Computed properties of Fr2PtI2Cl2 (Cmmm)

This crystal was modelled from Fr2PtCl4 (P4/mmm; itself a constructed crystal) by replacing 50% of the Cl by I in an ordered pattern.

The geometry is from HSE06 (VASP, 450 eV cutoff) under symmetry constraints. Values from r2SCAN (VASP) and the machine-learned potential PET-MAD-S 1.6 follow a separate relaxation.

Computing times, on virtual CPUs of a shared Intel Xeon server
Method | k-points | One run
HSE06 (VASP) | 2×2×3 | 7.7 min on 4 CPUs
r2SCAN (VASP) | 3×3×5 | 3 min on 1 CPU
TASK (VASP) | 3×3×5 | 2.6 min on 1 CPU
rSCAN (VASP) | 3×3×5 | 4.7 min on 1 CPU
DD-RSH-CAM (VASP) | 2×2×3 | 3.5 min on 4 CPUs
PET-MAD-S 1.6 | n/a | under 1 s on 1 CPU
One run is the wall time to compute the 7-atom cell from scratch, at fixed geometry with those k-points, plus any analysis of its bands, orbitals and charges, which differs between methods. One run of DD-RSH-CAM (VASP) leaves out the run for its permittivity. Semilocal runs correct the energies, forces and stresses of HSE06 (VASP) for a coarse k-mesh, and a single run's time leaves them out.

The cell's proportions changed by 23% as it relaxed. Spin-orbit coupling is left out of the properties listed below, though the crystal holds I and Pt. The formation energy's elemental references include the I2 molecule. Optical values are for the mean permittivity over polarisations, from direct transitions, broadened by 0.1 eV or more, and lack excitons, local fields and phonons. They have a k-mesh of their own (6×6×10), which can leave them a few per cent off. For HSE06 they come from its own bands, often on a coarser mesh. The onset of absorption is not the band gap. In tests on known crystals, it was typically 23% too low in PBEsol and 8% too low in r2SCAN, but 9% too high with the hybrid HSE06. In tests on transparent crystals, the index at 589 nm was typically 11% too high in PBEsol and 6% too high in r2SCAN, and 3 or 4% off with the hybrid HSE06. The HSE06 k-mesh is coarse, which can put its gap about 0.05 eV off.

The crystal is orthorhombic (Cmmm). Its primitive cell in extended XYZ format, in Å:
7
Lattice="7.9278 -0.7567 0 -0.7567 7.9278 0 0 0 5.1211" pbc="T T T"
I 1.853 1.853 0
I 5.318 5.318 0
Cl 6.292 0.879 0
Cl 0.879 6.292 0
Pt 0 0 0
Fr -0.378 3.964 2.561
Fr 3.964 -0.378 2.561

At 0 K, PBEsol in the program VASP finds no imaginary vibration at the zone centre.

Property | HSE06 | r2SCAN | PET-MAD-S 1.6
Band gap (eV) | 2.81 | 1.75 | n/a
Formation energy (eV/atom) | −1.316 | −1.383 | −1.405
Volume per atom (Å³) | 45.56 | 43.64 | 41.57
Onset of strong absorption (10 per μm), in eV | 4.02 | 3.10 | n/a
Reflectance at 589 nm (%) | 8.7 | 11.4 | n/a
Refractive index at 589 nm | 1.83 | 2.02 | n/a

In HSE06 the gap is direct; the valence edge is mainly I p and Pt d; the conduction edge is mainly Pt d. The hybrid DD-RSH-CAM in the program VASP disagrees on the band gap, giving 4.52 eV.